Relaxed structures: P63/mmc GaSe(0001) on F-43m GaP(111)B

4 cells of GaSe(0001) on 4 of GaP(111)B, with [1-210] along [10-1]; the film is strained by +2.3% and +2.3% in the plane and −1.0% along its normal. The learned potential PET-MAD placed the film on the substrate, for up to three pairs of terminations. DFT then relaxed up to 6 Å on each side of the interface, with the rest of the substrate held and the rest of the film rigid, and the same atoms of each slab alone.

The interface (56 Ga, 32 P and 24 Se atoms), relaxed in r2SCAN+rVV10:
112
Lattice="7.6854 0 0 -3.8427 6.6558 0 0 0 60.48" pbc="T T F"
Ga 1.921 1.27 7.181
Ga 0.139 4.359 7.179
Ga 3.709 4.362 7.179
P -0.211 2.099 7.281
P 4.053 2.099 7.28
P -1.918 5.549 7.349
P 1.922 5.79 7.283
Ga -0.006 2.216 9.672
Ga 3.852 2.216 9.673
Ga 1.924 5.557 9.674
Ga -1.919 5.549 9.761
P 3.851 0.005 10.499
P 7.681 0.006 10.498
P 1.923 3.329 10.487
P 5.765 3.322 10.498
Ga 0 0 12.842
Ga 3.843 0 12.842
Ga -1.921 3.328 12.842
Ga 1.921 3.328 12.842
P 1.921 1.109 13.626
P 5.764 1.109 13.626
P 0 4.437 13.626
P 3.843 4.437 13.626
Ga 1.921 1.109 15.98
Ga 5.764 1.109 15.98
Ga 0 4.437 15.98
Ga 3.843 4.437 15.98
P 0 2.219 16.764
P 3.843 2.219 16.764
P -1.921 5.546 16.764
P 1.921 5.546 16.764
Ga 0 2.219 19.117
Ga 3.843 2.219 19.117
Ga -1.921 5.546 19.117
Ga 1.921 5.546 19.117
P 0 0 19.901
P 3.843 0 19.901
P -1.921 3.328 19.901
P 1.921 3.328 19.901
Ga 0 0 22.255
Ga 3.843 0 22.255
Ga -1.921 3.328 22.255
Ga 1.921 3.328 22.255
P 1.921 1.109 23.039
P 5.764 1.109 23.039
P 0 4.437 23.039
P 3.843 4.437 23.039
Ga 1.897 1.123 25.4
Ga 5.796 1.123 25.401
Ga 0.004 4.402 25.401
Ga 3.846 4.434 25.389
P 3.846 2.205 26.11
P -1.908 5.549 26.11
P 1.916 5.549 26.112
P 0.004 2.215 26.373
Ga 3.849 2.074 28.432
Ga -1.795 5.61 28.432
Ga 1.808 5.609 28.434
Ga 0.007 2.211 28.883
P 2.048 3.39 29.326
P 5.651 3.391 29.323
P 3.85 6.51 29.326
P 0.007 6.65 29.498
Ga 3.852 4.429 30.487
Se 1.939 1.094 32.684
Se 5.791 1.094 32.684
Se 0.023 4.413 32.684
Se 3.865 4.419 33.015
Ga 0.023 2.2 33.846
Ga 3.865 2.067 33.885
Ga -1.783 5.595 33.885
Ga 1.829 5.595 33.886
Ga 0.022 2.2 36.289
Ga 3.864 2.184 36.318
Ga -1.885 5.537 36.318
Ga 1.929 5.537 36.318
Se 1.943 1.091 37.429
Se 5.786 1.091 37.429
Se 0.022 4.419 37.429
Se 3.865 4.419 37.429
Se 0.019 2.2 40.673
Se 3.862 2.2 40.673
Se -1.902 5.528 40.673
Se 1.941 5.528 40.673
Ga 1.941 1.091 41.797
Ga 5.784 1.091 41.797
Ga 0.019 4.419 41.797
Ga 3.862 4.419 41.797
Ga 1.944 1.091 44.235
Ga 5.786 1.091 44.235
Ga 0.022 4.419 44.235
Ga 3.865 4.419 44.235
Se 0.023 2.201 45.358
Se 3.865 2.201 45.358
Se -1.899 5.529 45.358
Se 1.944 5.529 45.358
Se 1.942 1.091 48.601
Se 5.785 1.091 48.601
Se 0.021 4.419 48.601
Se 3.863 4.419 48.601
Ga 0.022 2.201 49.726
Ga 3.864 2.201 49.726
Ga -1.9 5.529 49.726
Ga 1.943 5.529 49.726
Ga 0.017 2.2 52.171
Ga 3.86 2.2 52.171
Ga -1.904 5.528 52.171
Ga 1.938 5.528 52.171
Se 1.938 1.092 53.297
Se 5.781 1.092 53.297
Se 0.017 4.42 53.297
Se 3.86 4.42 53.297

The strained slab of P63/mmc GaSe(0001) alone (24 Ga and 24 Se atoms), relaxed in r2SCAN+rVV10:
48
Lattice="7.6854 0 0 -3.8427 6.6558 0 0 0 33.6" pbc="T T F"
Se 1.949 1.089 6.519
Se 5.79 1.089 6.519
Se 0.026 4.416 6.519
Se 3.867 4.418 6.52
Ga 0.026 2.197 7.645
Ga 3.868 2.199 7.646
Ga -1.897 5.525 7.646
Ga 1.944 5.526 7.645
Ga 0.024 2.198 10.087
Ga 3.867 2.198 10.089
Ga -1.898 5.526 10.089
Ga 1.945 5.527 10.088
Se 1.946 1.09 11.213
Se 5.788 1.09 11.213
Se 0.025 4.418 11.213
Se 3.867 4.418 11.213
Se 0.022 2.199 14.457
Se 3.865 2.199 14.457
Se -1.899 5.527 14.457
Se 1.943 5.527 14.457
Ga 1.943 1.089 15.581
Ga 5.786 1.089 15.581
Ga 0.022 4.417 15.581
Ga 3.865 4.417 15.581
Ga 1.946 1.09 18.019
Ga 5.789 1.09 18.019
Ga 0.025 4.418 18.019
Ga 3.868 4.418 18.019
Se 0.025 2.199 19.142
Se 3.868 2.199 19.142
Se -1.896 5.527 19.142
Se 1.947 5.527 19.142
Se 1.945 1.09 22.385
Se 5.787 1.09 22.385
Se 0.023 4.418 22.385
Se 3.866 4.418 22.385
Ga 0.024 2.2 23.51
Ga 3.867 2.2 23.51
Ga -1.897 5.528 23.51
Ga 1.945 5.528 23.51
Ga 0.02 2.199 25.955
Ga 3.862 2.199 25.955
Ga -1.902 5.527 25.955
Ga 1.941 5.527 25.955
Se 1.941 1.091 27.081
Se 5.784 1.091 27.081
Se 0.02 4.419 27.081
Se 3.862 4.419 27.081

The interface (56 Ga, 32 P and 24 Se atoms), relaxed in r2SCAN+rVV10:
112
Lattice="7.6854 0 0 -3.8427 6.6558 0 0 0 61.44" pbc="T T F"
P 3.844 4.443 6.659
Ga 3.846 2.469 8.175
Ga -2.137 5.426 8.181
Ga 2.137 5.429 8.179
P 3.84 0.002 8.645
Ga 0.003 2.227 8.974
P 1.94 3.34 9.268
P 5.75 3.339 9.271
P 3.843 6.647 9.268
Ga 3.841 0.005 11.193
Ga -0.001 0.017 11.605
Ga -1.903 3.321 11.607
Ga 1.908 3.322 11.606
P 1.972 1.081 12.264
P 5.71 1.078 12.264
P 3.844 4.438 12.309
P 0.001 4.501 12.264
Ga 1.921 1.109 14.63
Ga 5.764 1.109 14.63
Ga 0 4.437 14.63
Ga 3.843 4.437 14.63
P 0 2.219 15.414
P 3.843 2.219 15.414
P -1.921 5.546 15.414
P 1.921 5.546 15.414
Ga 0 2.219 17.767
Ga 3.843 2.219 17.767
Ga -1.921 5.546 17.767
Ga 1.921 5.546 17.767
P 0 0 18.552
P 3.843 0 18.552
P -1.921 3.328 18.552
P 1.921 3.328 18.552
Ga 0 0 20.905
Ga 3.843 0 20.905
Ga -1.921 3.328 20.905
Ga 1.921 3.328 20.905
P 1.921 1.109 21.689
P 5.764 1.109 21.689
P 0 4.437 21.689
P 3.843 4.437 21.689
Ga 1.921 1.109 24.042
Ga 5.764 1.109 24.042
Ga 0 4.437 24.042
Ga 3.843 4.437 24.042
P 0 2.219 24.827
P 3.843 2.219 24.827
P -1.921 5.546 24.827
P 1.921 5.546 24.827
Ga -0.001 2.2 27.179
Ga 3.842 2.217 27.194
Ga -1.937 5.553 27.179
Ga 1.936 5.553 27.179
P 3.842 6.654 27.934
P -1.893 3.343 27.972
P 1.891 3.343 27.972
P -0.001 6.621 27.971
Ga 3.841 0.475 30.265
Ga 2.333 3.086 30.266
Ga 5.349 3.086 30.265
Ga 3.842 6.653 30.273
P 1.864 1.074 31.263
P 5.819 1.074 31.262
P 3.841 4.498 31.262
Se 3.851 2.209 34.245
Se 0.008 2.218 34.251
Se -1.905 5.532 34.25
Se 1.921 5.532 34.25
Ga -3.834 6.646 35.348
Ga 1.935 3.314 35.362
Ga 5.767 3.314 35.362
Ga 0.008 6.652 35.362
Ga -1.914 3.317 37.796
Ga 1.93 3.317 37.796
Ga -3.834 6.645 37.789
Ga 0.008 6.646 37.796
Se 0.008 2.208 38.914
Se 3.851 2.208 38.914
Se -1.913 5.536 38.914
Se 1.93 5.536 38.914
Se -1.916 3.317 42.158
Se 1.927 3.317 42.158
Se -3.837 6.645 42.158
Se 0.006 6.645 42.158
Ga 0.006 2.208 43.282
Ga 3.849 2.208 43.282
Ga -1.916 5.536 43.282
Ga 1.927 5.536 43.282
Ga 0.009 2.208 45.72
Ga 3.851 2.208 45.72
Ga -1.913 5.536 45.72
Ga 1.93 5.536 45.72
Se -1.912 3.318 46.843
Se 1.931 3.318 46.843
Se -3.834 6.646 46.843
Se 0.009 6.646 46.843
Se 0.007 2.208 50.086
Se 3.85 2.208 50.086
Se -1.914 5.536 50.086
Se 1.928 5.536 50.086
Ga -1.913 3.318 51.211
Ga 1.929 3.318 51.211
Ga -3.835 6.646 51.211
Ga 0.008 6.646 51.211
Ga 1.925 3.317 53.656
Ga 5.767 3.317 53.656
Ga 0.003 6.645 53.656
Ga 3.846 6.645 53.656
Se 0.003 2.209 54.783
Se 3.846 2.209 54.783
Se -1.918 5.537 54.783
Se 1.925 5.537 54.783
